Crystal record: Li2AgAuSnS4 (I222)

Li2AgAuSnS4 was derived from Li2Ag2TiS4 (I-42m; itself a constructed crystal) by replacing 50% of the Ag by Au in an ordered pattern, then replacing Ti by Sn.

Method
The geometry is from r2SCAN (our DFT code, 500 eV cutoff) under symmetry constraints. Single-point runs followed with the hybrid HSE06 (our DFT code). Values from PBEsol (our DFT code) follow a separate relaxation.

Computing times, on virtual CPUs of a shared AMD EPYC server
Method | k-points | One run
r2SCAN (our DFT code) | 6×6×6 | 92 s on 1 CPU
PBEsol (our DFT code) | 6×6×6 | 56 s on 1 CPU
mBJ (VASP) | 6×6×6 | not given
TM (VASP) | 6×6×6 | not given
B1WC (VASP) | 4×4×4 | not given
HSE06 (our DFT code) | 4×4×4 | 75 s on 2 CPUs
One run is the wall time to compute the 9-atom cell from scratch, at fixed geometry with those k-points, plus any analysis of its bands, orbitals and charges, which differs between methods.

A machine-learned potential finds that this structure, once disturbed, distorts and gains at least 105 meV per atom. The formation energy's elemental references include the S8 molecule.

Structure
The crystal is orthorhombic (I222). Its primitive cell in extended XYZ format, in Å:
9
Lattice="-2.9963 3.1402 5.2402 2.9963 -3.1402 5.2402 2.9963 3.1402 -5.2402" pbc="T T T"
Li 0 0 3.204
Li 0 0 7.277
S 1.307 4.906 1.499
S 1.689 1.766 3.741
S 1.689 -1.766 6.74
S 1.307 1.374 -1.499
Sn 0 0 0
Au 2.996 0 0
Ag 0 3.14 0

Stability
At 0 K, r2SCAN finds it unstable, with imaginary vibration at the zone centre (down to 52i cm⁻¹).

Properties
Property | Method and value
Band gap (eV) | r2SCAN gives 1.20, HSE06 gives 1.88, PBEsol gives 0.81
Formation energy (eV/atom) | r2SCAN gives −0.538, PBEsol gives −0.440
Volume per atom (Å³) | r2SCAN gives 21.91, PBEsol gives 20.74
Harmonic-mean electron mass (m_e) | r2SCAN gives 0.276, PBEsol gives 0.223

In r2SCAN the valence edge is mainly S p and Au d. mBJ in the program VASP disagrees on the harmonic-mean electron mass, giving 0.425 m_e. The machine-learned potential PET-OMAD-S+D3(BJ) disagrees on the volume per atom, giving 18.74 Å³.